Relaxed structures: Pm-3m LaSn3(110) on P63/mmc BN(0001)

2 cells of LaSn3(110) on 12 of BN(0001), with [001] along [11-20]; the film is strained by +4.7% and −3.9% in the plane and −0.7% along its normal. The learned potential PET-MAD placed the film on the substrate, for up to three pairs of terminations. DFT then relaxed up to 6 Å on each side of the interface, with the rest of the substrate held and the rest of the film rigid, and the same atoms of each slab alone.

The interface (72 B, 8 La, 72 N and 24 Sn atoms), relaxed in r2SCAN+rVV10:
176
Lattice="-5.0046 0 0 0 -13.0023 0 0 0 44.8" pbc="T T F"
N -3.737 -12.28 6.649
N -1.235 -12.28 6.649
B -4.988 -11.557 6.649
B -2.486 -11.557 6.649
N -4.988 -10.113 6.649
N -2.486 -10.113 6.649
B -3.737 -9.39 6.649
B -1.234 -9.39 6.649
N -3.737 -7.946 6.649
N -1.235 -7.946 6.649
B -4.988 -7.223 6.649
B -2.486 -7.223 6.649
N -4.988 -5.779 6.649
N -2.486 -5.779 6.649
B -3.737 -5.056 6.649
B -1.234 -5.056 6.649
N -3.737 -3.611 6.649
N -1.235 -3.611 6.649
B -4.988 -2.889 6.649
B -2.486 -2.889 6.649
N -4.988 -1.444 6.649
N -2.486 -1.444 6.649
B -3.737 -0.722 6.649
B -1.234 -0.722 6.649
B -3.763 -12.289 9.972
B -1.261 -12.289 9.972
N -2.512 -11.567 9.972
N -0.01 -11.567 9.972
B -2.512 -10.122 9.972
B -0.01 -10.122 9.972
N -3.763 -9.4 9.972
N -1.261 -9.4 9.972
B -3.763 -7.955 9.972
B -1.261 -7.955 9.972
N -2.512 -7.233 9.972
N -0.01 -7.233 9.972
B -2.512 -5.788 9.972
B -0.01 -5.788 9.972
N -3.763 -5.066 9.972
N -1.261 -5.066 9.972
B -3.763 -3.621 9.972
B -1.261 -3.621 9.972
N -2.512 -2.898 9.972
N -0.01 -2.898 9.972
B -2.512 -1.454 9.972
B -0.01 -1.454 9.972
N -3.763 -0.732 9.972
N -1.261 -0.732 9.972
N -3.753 -12.28 13.341
N -1.251 -12.28 13.341
B -2.502 -11.558 13.341
B 0 -11.558 13.341
N -2.502 -10.113 13.341
N 0 -10.113 13.341
B -3.753 -9.39 13.341
B -1.251 -9.39 13.341
N -3.753 -7.946 13.341
N -1.251 -7.946 13.341
B -2.502 -7.223 13.341
B 0 -7.223 13.341
N -2.502 -5.779 13.341
N 0 -5.779 13.341
B -3.753 -5.056 13.341
B -1.251 -5.056 13.341
N -3.753 -3.612 13.341
N -1.251 -3.612 13.341
B -2.502 -2.889 13.341
B 0 -2.889 13.341
N -2.502 -1.445 13.341
N 0 -1.445 13.341
B -3.753 -0.722 13.341
B -1.251 -0.722 13.341
B -3.753 -12.28 16.576
B -1.251 -12.28 16.576
N -2.502 -11.558 16.576
N 0 -11.558 16.576
B -2.502 -10.113 16.576
B 0 -10.113 16.576
N -3.753 -9.39 16.576
N -1.251 -9.39 16.576
B -3.753 -7.946 16.576
B -1.251 -7.946 16.576
N -2.502 -7.223 16.576
N 0 -7.223 16.576
B -2.502 -5.779 16.576
B 0 -5.779 16.576
N -3.753 -5.056 16.576
N -1.251 -5.056 16.576
B -3.753 -3.612 16.576
B -1.251 -3.612 16.576
N -2.502 -2.889 16.576
N 0 -2.889 16.576
B -2.502 -1.445 16.576
B 0 -1.445 16.576
N -3.753 -0.722 16.576
N -1.251 -0.722 16.576
N -3.751 -12.273 19.909
N -1.248 -12.273 19.909
B -5.002 -11.551 19.909
B -2.499 -11.551 19.909
N -5.002 -10.106 19.909
N -2.5 -10.106 19.909
B -3.751 -9.383 19.91
B -1.248 -9.383 19.909
N -3.751 -7.939 19.909
N -1.248 -7.939 19.909
B -5.002 -7.216 19.909
B -2.5 -7.216 19.91
N -5.002 -5.772 19.91
N -2.5 -5.772 19.909
B -3.751 -5.049 19.91
B -1.248 -5.05 19.91
N -3.751 -3.605 19.91
N -1.248 -3.605 19.911
B -5.002 -2.882 19.911
B -2.499 -2.882 19.911
N -5.002 -1.438 19.91
N -2.499 -1.438 19.91
B -3.751 -0.716 19.91
B -1.248 -0.715 19.91
B -3.761 -12.259 23.218
B -1.259 -12.26 23.23
N -2.51 -11.538 23.214
N -0.008 -11.538 23.232
B -2.51 -10.092 23.229
B -0.008 -10.093 23.235
N -3.761 -9.37 23.225
N -1.259 -9.37 23.243
B -3.762 -7.926 23.225
B -1.259 -7.926 23.23
N -2.51 -7.203 23.212
N -0.008 -7.203 23.229
B -2.51 -5.759 23.217
B -0.009 -5.759 23.224
N -3.762 -5.037 23.21
N -1.26 -5.037 23.231
B -3.762 -3.591 23.229
B -1.26 -3.592 23.236
N -2.511 -2.869 23.229
N -0.009 -2.869 23.242
B -2.51 -1.425 23.228
B -0.009 -1.425 23.232
N -3.762 -0.702 23.21
N -1.259 -0.702 23.239
Sn -3.254 -10.89 26.714
Sn -3.254 -7.302 26.727
Sn -3.251 -4.393 26.715
Sn -3.267 -0.798 26.722
Sn -0.756 -12.343 27.929
Sn -0.75 -5.843 27.93
La -0.754 -9.094 28.243
La -0.752 -2.592 28.24
Sn -3.256 -10.692 29.855
Sn -3.254 -7.495 29.861
Sn -3.254 -4.191 29.855
Sn -3.254 -0.994 29.859
La -0.752 -12.341 31.502
Sn -0.752 -9.09 31.502
La -0.752 -5.839 31.502
Sn -0.752 -2.589 31.502
Sn -3.254 -10.715 33.182
Sn -3.254 -7.465 33.182
Sn -3.254 -4.214 33.182
Sn -3.254 -0.964 33.182
La -0.756 -9.089 34.749
La -0.756 -2.588 34.749
Sn -0.747 -12.339 34.756
Sn -0.747 -5.838 34.756
Sn -3.252 -10.598 36.618
Sn -3.251 -7.577 36.626
Sn -3.252 -4.096 36.618
Sn -3.251 -1.076 36.626
La -0.75 -12.337 37.896
La -0.75 -5.836 37.896
Sn -0.749 -9.084 38.209
Sn -0.749 -2.583 38.209

The strained slab of Pm-3m LaSn3(110) alone (8 La and 24 Sn atoms), relaxed in r2SCAN+rVV10:
32
Lattice="-5.0046 0 0 0 -13.0023 0 0 0 25.6" pbc="T T F"
Sn -3.252 -10.883 7.042
Sn -3.25 -7.273 7.047
Sn -3.252 -4.382 7.042
Sn -3.25 -0.771 7.047
Sn -0.748 -12.328 8.283
Sn -0.748 -5.827 8.283
La -0.749 -9.078 8.578
La -0.749 -2.577 8.578
Sn -3.25 -10.675 10.183
Sn -3.25 -7.487 10.189
Sn -3.25 -4.174 10.183
Sn -3.25 -0.986 10.189
La -0.747 -12.328 11.84
Sn -0.747 -9.077 11.84
La -0.747 -5.827 11.84
Sn -0.747 -2.576 11.84
Sn -3.249 -10.703 13.519
Sn -3.249 -7.452 13.519
Sn -3.249 -4.202 13.519
Sn -3.249 -0.951 13.519
Sn -0.742 -12.326 15.093
La -0.751 -9.076 15.086
Sn -0.742 -5.825 15.093
La -0.751 -2.575 15.086
Sn -3.247 -10.585 16.956
Sn -3.246 -7.565 16.963
Sn -3.247 -4.084 16.956
Sn -3.246 -1.064 16.963
La -0.745 -12.324 18.234
La -0.745 -5.823 18.234
Sn -0.744 -9.071 18.547
Sn -0.744 -2.57 18.547

The interface (72 B, 8 La, 72 N and 24 Sn atoms), relaxed in r2SCAN+rVV10:
176
Lattice="-5.0046 0 0 0 -13.0023 0 0 0 44.8" pbc="T T F"
N -3.737 -12.28 6.772
N -1.235 -12.28 6.772
B -4.988 -11.557 6.772
B -2.486 -11.557 6.772
N -4.988 -10.113 6.772
N -2.486 -10.113 6.772
B -3.737 -9.39 6.772
B -1.234 -9.39 6.772
N -3.737 -7.946 6.772
N -1.235 -7.946 6.772
B -4.988 -7.223 6.772
B -2.486 -7.223 6.772
N -4.988 -5.779 6.772
N -2.486 -5.779 6.772
B -3.737 -5.056 6.772
B -1.234 -5.056 6.772
N -3.737 -3.611 6.772
N -1.235 -3.611 6.772
B -4.988 -2.889 6.772
B -2.486 -2.889 6.772
N -4.988 -1.444 6.772
N -2.486 -1.444 6.772
B -3.737 -0.722 6.772
B -1.234 -0.722 6.772
B -3.763 -12.289 10.095
B -1.261 -12.289 10.095
N -2.512 -11.567 10.095
N -0.01 -11.567 10.095
B -2.512 -10.122 10.095
B -0.01 -10.122 10.095
N -3.763 -9.4 10.095
N -1.261 -9.4 10.095
B -3.763 -7.955 10.095
B -1.261 -7.955 10.095
N -2.512 -7.233 10.095
N -0.01 -7.233 10.095
B -2.512 -5.788 10.095
B -0.01 -5.788 10.095
N -3.763 -5.066 10.095
N -1.261 -5.066 10.095
B -3.763 -3.621 10.095
B -1.261 -3.621 10.095
N -2.512 -2.898 10.095
N -0.01 -2.898 10.095
B -2.512 -1.454 10.095
B -0.01 -1.454 10.095
N -3.763 -0.732 10.095
N -1.261 -0.732 10.095
N -3.753 -12.28 13.463
N -1.251 -12.28 13.463
B -2.502 -11.558 13.463
B 0 -11.558 13.463
N -2.502 -10.113 13.463
N 0 -10.113 13.463
B -3.753 -9.39 13.463
B -1.251 -9.39 13.463
N -3.753 -7.946 13.463
N -1.251 -7.946 13.463
B -2.502 -7.223 13.463
B 0 -7.223 13.463
N -2.502 -5.779 13.463
N 0 -5.779 13.463
B -3.753 -5.056 13.463
B -1.251 -5.056 13.463
N -3.753 -3.612 13.463
N -1.251 -3.612 13.463
B -2.502 -2.889 13.463
B 0 -2.889 13.463
N -2.502 -1.445 13.463
N 0 -1.445 13.463
B -3.753 -0.722 13.463
B -1.251 -0.722 13.463
B -3.753 -12.28 16.699
B -1.251 -12.28 16.699
N -2.502 -11.558 16.699
N 0 -11.558 16.699
B -2.502 -10.113 16.699
B 0 -10.113 16.699
N -3.753 -9.39 16.699
N -1.251 -9.39 16.699
B -3.753 -7.946 16.699
B -1.251 -7.946 16.699
N -2.502 -7.223 16.699
N 0 -7.223 16.699
B -2.502 -5.779 16.699
B 0 -5.779 16.699
N -3.753 -5.056 16.699
N -1.251 -5.056 16.699
B -3.753 -3.612 16.699
B -1.251 -3.612 16.699
N -2.502 -2.889 16.699
N 0 -2.889 16.699
B -2.502 -1.445 16.699
B 0 -1.445 16.699
N -3.753 -0.722 16.699
N -1.251 -0.722 16.699
N -3.752 -12.276 20.002
N -1.249 -12.276 20.004
B -5.003 -11.554 20.005
B -2.501 -11.554 20.005
N -5.003 -10.109 20.009
N -2.501 -10.109 20.01
B -3.752 -9.386 20.006
B -1.249 -9.386 20.006
N -3.752 -7.942 20.003
N -1.249 -7.942 20.003
B -5.003 -7.219 20.003
B -2.501 -7.22 20.004
N -5.003 -5.775 20.004
N -2.501 -5.775 20.004
B -3.752 -5.053 20.005
B -1.25 -5.053 20.005
N -3.752 -3.607 20.009
N -1.25 -3.608 20.008
B -5.003 -2.885 20.005
B -2.501 -2.885 20.004
N -5.003 -1.441 20.001
N -2.501 -1.441 20.002
B -3.752 -0.718 20.003
B -1.249 -0.718 20.002
N -3.758 -0.718 23.226
B -3.759 -12.278 23.285
B -1.253 -12.278 23.296
N -2.506 -11.552 23.305
N -0.004 -11.552 23.292
B -2.503 -10.109 23.315
B -0.006 -10.111 23.33
N -1.255 -9.384 23.328
B -3.757 -7.934 23.32
B -1.254 -7.935 23.291
N -2.505 -7.219 23.259
N -0.004 -7.218 23.271
B -2.506 -5.777 23.29
B -0.005 -5.777 23.294
N -1.256 -5.051 23.308
N -3.757 -5.05 23.29
B -3.761 -3.608 23.307
B -1.253 -3.609 23.333
N -0.004 -2.883 23.318
B -2.508 -1.433 23.307
B -0.004 -1.435 23.288
N -1.255 -0.717 23.289
N -3.756 -9.387 23.373
N -2.508 -2.885 23.374
Sn -3.528 -6.812 26.711
Sn -3.538 -0.307 26.703
La -3.14 -10.059 26.82
La -3.12 -3.559 26.828
Sn -0.654 -11.752 28.172
Sn -0.656 -8.366 28.174
Sn -0.644 -5.249 28.176
Sn -0.644 -1.865 28.172
Sn -3.461 -10.059 29.996
La -3.062 -6.808 30.043
Sn -3.462 -3.557 29.997
La -3.059 -0.306 30.043
Sn -0.632 -11.684 31.645
Sn -0.632 -8.433 31.645
Sn -0.632 -5.183 31.645
Sn -0.632 -1.932 31.645
La -3.134 -10.058 33.325
Sn -3.134 -6.808 33.325
La -3.134 -3.557 33.325
Sn -3.134 -0.307 33.325
Sn -0.631 -11.698 34.935
Sn -0.628 -8.425 34.944
Sn -0.631 -5.197 34.935
Sn -0.628 -1.924 34.944
La -3.136 -6.81 36.563
La -3.136 -0.308 36.563
Sn -3.135 -10.06 36.84
Sn -3.135 -3.559 36.84
Sn -0.634 -11.52 38.091
Sn -0.638 -8.606 38.111
Sn -0.634 -5.018 38.091
Sn -0.638 -2.105 38.111

The strained slab of Pm-3m LaSn3(110) alone (8 La and 24 Sn atoms), relaxed in r2SCAN+rVV10:
32
Lattice="-5.0046 0 0 0 -13.0023 0 0 0 25.6" pbc="T T F"
Sn -3.577 -6.789 7.024
Sn -3.577 -0.288 7.024
La -3.107 -10.04 7.316
La -3.108 -3.539 7.316
Sn -0.627 -11.753 8.611
Sn -0.626 -8.327 8.611
Sn -0.627 -5.252 8.61
Sn -0.626 -1.825 8.611
Sn -3.455 -10.039 10.459
La -3.055 -6.789 10.456
Sn -3.455 -3.538 10.458
La -3.055 -0.288 10.456
Sn -0.638 -11.665 12.088
Sn -0.638 -8.414 12.088
Sn -0.638 -5.163 12.088
Sn -0.638 -1.913 12.088
La -3.141 -10.039 13.767
Sn -3.141 -6.789 13.767
La -3.141 -3.538 13.767
Sn -3.141 -0.288 13.767
Sn -0.637 -11.679 15.377
Sn -0.634 -8.406 15.386
Sn -0.637 -5.178 15.377
Sn -0.634 -1.905 15.386
La -3.142 -6.79 17.005
La -3.142 -0.289 17.005
Sn -3.142 -10.041 17.282
Sn -3.142 -3.54 17.282
Sn -0.64 -11.5 18.533
Sn -0.64 -4.999 18.533
Sn -0.644 -8.587 18.553
Sn -0.644 -2.086 18.553

The interface (72 B, 8 La, 72 N and 24 Sn atoms), relaxed in r2SCAN+rVV10:
176
Lattice="-5.0046 0 0 0 -13.0023 0 0 0 46.08" pbc="T T F"
N -3.737 -12.28 6.757
N -1.235 -12.28 6.757
B -4.988 -11.557 6.758
B -2.486 -11.557 6.758
N -4.988 -10.113 6.757
N -2.486 -10.113 6.757
B -3.737 -9.39 6.758
B -1.234 -9.39 6.758
N -3.737 -7.946 6.757
N -1.235 -7.946 6.757
B -4.988 -7.223 6.758
B -2.486 -7.223 6.758
N -4.988 -5.779 6.757
N -2.486 -5.779 6.757
B -3.737 -5.056 6.758
B -1.234 -5.056 6.758
N -3.737 -3.611 6.757
N -1.235 -3.611 6.757
B -4.988 -2.889 6.758
B -2.486 -2.889 6.758
N -4.988 -1.444 6.757
N -2.486 -1.444 6.757
B -3.737 -0.722 6.758
B -1.234 -0.722 6.758
B -3.763 -12.289 10.081
B -1.261 -12.289 10.081
N -2.512 -11.567 10.081
N -0.01 -11.567 10.081
B -2.512 -10.122 10.081
B -0.01 -10.122 10.081
N -3.763 -9.4 10.081
N -1.261 -9.4 10.081
B -3.763 -7.955 10.081
B -1.261 -7.955 10.081
N -2.512 -7.233 10.081
N -0.01 -7.233 10.081
B -2.512 -5.788 10.081
B -0.01 -5.788 10.081
N -3.763 -5.066 10.081
N -1.261 -5.066 10.081
B -3.763 -3.621 10.081
B -1.261 -3.621 10.081
N -2.512 -2.898 10.081
N -0.01 -2.898 10.081
B -2.512 -1.454 10.081
B -0.01 -1.454 10.081
N -3.763 -0.732 10.081
N -1.261 -0.732 10.081
N -3.753 -12.28 13.449
N -1.251 -12.28 13.449
B -2.502 -11.558 13.449
B 0 -11.558 13.449
N -2.502 -10.113 13.449
N 0 -10.113 13.449
B -3.753 -9.39 13.449
B -1.251 -9.39 13.449
N -3.753 -7.946 13.449
N -1.251 -7.946 13.449
B -2.502 -7.223 13.449
B 0 -7.223 13.449
N -2.502 -5.779 13.449
N 0 -5.779 13.449
B -3.753 -5.056 13.449
B -1.251 -5.056 13.449
N -3.753 -3.612 13.449
N -1.251 -3.612 13.449
B -2.502 -2.889 13.449
B 0 -2.889 13.449
N -2.502 -1.445 13.449
N 0 -1.445 13.449
B -3.753 -0.722 13.449
B -1.251 -0.722 13.449
B -3.753 -12.28 16.685
B -1.251 -12.28 16.685
N -2.502 -11.558 16.685
N 0 -11.558 16.685
B -2.502 -10.113 16.685
B 0 -10.113 16.685
N -3.753 -9.39 16.685
N -1.251 -9.39 16.685
B -3.753 -7.946 16.685
B -1.251 -7.946 16.685
N -2.502 -7.223 16.685
N 0 -7.223 16.685
B -2.502 -5.779 16.685
B 0 -5.779 16.685
N -3.753 -5.056 16.685
N -1.251 -5.056 16.685
B -3.753 -3.612 16.685
B -1.251 -3.612 16.685
N -2.502 -2.889 16.685
N 0 -2.889 16.685
B -2.502 -1.445 16.685
B 0 -1.445 16.685
N -3.753 -0.722 16.685
N -1.251 -0.722 16.685
N -3.761 -12.276 20.018
N -1.258 -12.276 20.018
B -2.51 -11.554 20.017
B -0.007 -11.553 20.017
N -2.508 -10.109 20.016
N -0.006 -10.109 20.017
B -3.759 -9.386 20.017
B -1.257 -9.387 20.017
N -3.759 -7.942 20.017
N -1.257 -7.942 20.018
B -2.508 -7.219 20.017
B -0.006 -7.22 20.017
N -2.508 -5.775 20.017
N -0.006 -5.775 20.017
B -3.759 -5.052 20.017
B -1.257 -5.053 20.017
N -3.758 -3.608 20.016
N -1.256 -3.608 20.016
B -2.507 -2.885 20.017
B -0.005 -2.886 20.017
N -2.508 -1.441 20.017
N -0.006 -1.441 20.017
B -3.76 -0.718 20.017
B -1.257 -0.718 20.017
B -3.784 -12.274 23.347
N -2.534 -11.552 23.339
N -0.031 -11.552 23.346
B -2.533 -10.109 23.326
B -0.033 -10.108 23.329
N -3.786 -9.385 23.31
N -1.283 -9.386 23.33
B -3.786 -7.939 23.337
B -1.284 -7.941 23.345
N -2.535 -7.218 23.345
B -2.536 -5.773 23.348
N -3.787 -5.051 23.339
N -1.285 -5.051 23.346
B -3.786 -3.608 23.326
B -1.282 -3.607 23.328
N -2.534 -2.884 23.309
N -0.032 -2.884 23.33
B -2.534 -1.438 23.337
B -0.032 -1.439 23.344
N -3.785 -0.717 23.345
B -1.283 -12.273 23.352
N -0.033 -7.218 23.358
B -0.033 -5.773 23.353
N -1.282 -0.716 23.357
Sn -3.556 -9.154 26.665
Sn -2.802 -2.653 26.665
Sn -1.19 -10.644 27.423
Sn -0.162 -4.142 27.427
La -0.729 -7.269 28.128
La -0.625 -0.767 28.13
Sn -3.136 -8.981 29.604
Sn -3.222 -2.482 29.604
Sn -3.166 -12.137 29.764
Sn -3.189 -5.637 29.764
La -0.661 -10.392 31.353
Sn -0.525 -7.156 31.355
La -0.692 -3.891 31.353
Sn -0.82 -0.654 31.356
Sn -3.178 -12.054 33.039
Sn -3.178 -8.804 33.039
Sn -3.178 -5.553 33.039
Sn -3.178 -2.303 33.039
La -0.677 -7.14 34.638
La -0.677 -0.639 34.638
Sn -0.68 -10.404 34.678
Sn -0.68 -3.903 34.678
Sn -3.182 -8.844 36.23
Sn -3.182 -2.343 36.23
Sn -3.175 -12.205 36.402
Sn -3.175 -5.704 36.402
La -0.681 -10.422 37.893
La -0.681 -3.921 37.893
Sn -0.693 -7.191 38.433
Sn -0.693 -0.689 38.433
Sn -3.194 -12.171 39.38
Sn -3.194 -5.67 39.38

The strained slab of Pm-3m LaSn3(110) alone (8 La and 24 Sn atoms), relaxed in r2SCAN+rVV10:
32
Lattice="-5.0046 0 0 0 -13.0023 0 0 0 25.92" pbc="T T F"
Sn -3.517 -9.207 6.54
Sn -3.517 -2.706 6.54
Sn -1.168 -10.655 7.435
Sn -1.168 -4.154 7.435
La -0.671 -7.315 8.079
La -0.671 -0.814 8.079
Sn -3.103 -9.059 9.492
Sn -3.103 -2.558 9.492
Sn -3.146 -12.221 9.721
Sn -3.146 -5.72 9.721
La -0.625 -10.46 11.281
Sn -0.718 -7.223 11.3
La -0.625 -3.959 11.281
Sn -0.718 -0.722 11.3
Sn -3.174 -12.142 12.975
Sn -3.174 -8.892 12.975
Sn -3.174 -5.641 12.975
Sn -3.174 -2.391 12.975
Sn -0.677 -10.492 14.614
La -0.673 -7.228 14.574
Sn -0.677 -3.991 14.614
La -0.673 -0.727 14.574
Sn -3.178 -8.932 16.166
Sn -3.178 -2.431 16.166
Sn -3.171 -12.293 16.338
Sn -3.171 -5.792 16.338
La -0.678 -10.51 17.828
La -0.678 -4.009 17.828
Sn -0.69 -7.278 18.369
Sn -0.69 -0.777 18.369
Sn -3.19 -12.259 19.315
Sn -3.19 -5.758 19.315
